Relaxed surfaces of Ta5N8Na2 (P2/c)

Miller indices refer to the conventional cell with roughly a = 10.8 Å, b = 6.2 Å, c = 5.4 Å, beta = 99.6°. A slab's termination, or an adsorbate's site, needn't be the most stable one. Unless it was free, the lattice is the bulk crystal's, which may come from another functional.

A (100) slab with O added as an adsorbate (16 N, 4 Na, 1 O and 10 Ta atoms), relaxed in r2SCAN with the first 20 atoms held:
31
Lattice="5.3705 0 0 0 6.1985 0 0 0 25.4517" pbc="T T F"
Na 2.101 2.192 6.336
Na 4.786 4.006 6.336
N 3.945 2.376 7.931
N 1.259 3.822 7.931
N 1.333 0.784 7.969
N 4.018 5.415 7.969
Ta 3.167 0.753 8.853
Ta 0.482 5.446 8.853
Ta 0.311 2.396 9.161
Ta 2.996 3.803 9.161
N 4.885 0.756 10.215
N 2.193 2.259 10.189
N 4.879 3.939 10.189
N 2.2 5.443 10.215
Ta 1.343 0.779 11.476
Ta 4.028 5.419 11.476
N 3.17 0.756 12.737
N 0.485 5.443 12.737
N 0.492 2.259 12.763
N 3.177 3.939 12.763
Ta 2.46 2.424 13.675
Ta 5.095 3.846 13.778
Ta 5.03 0.768 14.172
N 4.075 2.344 14.944
N 1.36 3.724 15.015
N 4.258 5.378 15.102
N 1.364 0.802 15.163
Ta 2.344 5.334 15.467
Na 2.331 2.347 16.69
Na 5.224 4.779 17.075
O 2.318 5.077 17.297

A (100) slab (16 N, 4 Na and 10 Ta atoms), relaxed in r2SCAN with the first 20 atoms held:
30
Lattice="5.3705 0 0 0 6.1985 0 0 0 25.4517" pbc="T T F"
Na 2.101 2.192 6.336
Na 4.786 4.006 6.336
N 3.945 2.376 7.931
N 1.259 3.822 7.931
N 1.333 0.784 7.969
N 4.018 5.415 7.969
Ta 3.167 0.753 8.853
Ta 0.482 5.446 8.853
Ta 0.311 2.396 9.161
Ta 2.996 3.803 9.161
N 4.885 0.756 10.215
N 2.193 2.259 10.189
N 4.879 3.939 10.189
N 2.2 5.443 10.215
Ta 1.343 0.779 11.476
Ta 4.028 5.419 11.476
N 3.17 0.756 12.737
N 0.485 5.443 12.737
N 0.492 2.259 12.763
N 3.177 3.939 12.763
Ta 2.383 2.414 13.708
Ta 5.073 3.799 13.796
Ta 4.959 0.798 14.146
Ta 2.289 5.424 14.149
N 4.079 2.372 14.96
N 1.413 3.831 15.003
N 4.07 5.422 15.012
N 1.353 0.737 15.069
Na 2.416 2.255 16.658
Na 0.299 5.162 16.694
